Relaxed structures: Cmcm LaRh(010) on F-43m BN(110)

6 cells of LaRh(010) on 10 of BN(110), with [100] along [1-1-4]; the film is strained by −0.9% and −4.6% in the plane and +4.4% along its normal. The learned potential PET-MAD placed the film on the substrate, for up to three pairs of terminations. DFT then relaxed up to 6 Å on each side of the interface, with the rest of the substrate held and the rest of the film rigid, and the same atoms of each slab alone.

The strained slab of Cmcm LaRh(010) alone (24 La and 24 Rh atoms), relaxed in r2SCAN+rVV10:
48
Lattice="2.5531 7.2211 0 -10.2122 7.2211 0 0 0 22.4" pbc="T T F"
La 0.63 1.944 6.553
La -3.198 3.15 6.553
La 1.907 5.554 6.553
La -1.922 6.761 6.553
La -5.751 7.964 6.553
La -4.475 11.575 6.554
Rh -0.648 4.351 7.236
Rh -4.474 5.564 7.236
Rh -8.305 6.759 7.237
Rh 0.629 7.963 7.236
Rh -3.199 9.173 7.236
Rh -7.032 10.372 7.236
Rh -0.007 0.143 9.213
Rh 1.268 3.754 9.215
Rh -2.56 4.959 9.214
Rh -6.389 6.162 9.214
Rh -1.284 8.569 9.214
Rh -5.114 9.773 9.213
La -1.283 2.55 9.858
La -5.112 3.755 9.858
La -0.007 6.16 9.858
La -3.835 7.366 9.858
La -7.666 8.568 9.858
La -6.389 12.178 9.858
La -0.007 0.143 12.51
La 1.27 3.753 12.51
La -2.56 4.957 12.51
La -6.389 6.16 12.51
La -1.283 8.568 12.51
La -5.113 9.771 12.51
Rh -1.279 2.553 13.065
Rh -5.109 3.756 13.065
Rh -0.002 6.163 13.065
Rh -3.832 7.367 13.065
Rh -7.662 8.571 13.065
Rh -6.385 12.181 13.065
Rh 0.629 1.943 15.139
Rh -3.201 3.147 15.139
Rh 1.905 5.554 15.139
Rh -1.924 6.758 15.139
Rh -5.754 7.961 15.139
Rh -4.478 11.572 15.139
La -0.645 4.349 15.738
La -4.474 5.553 15.738
La -8.304 6.756 15.738
La 0.632 7.96 15.738
La -3.198 9.163 15.738
La -7.027 10.367 15.738
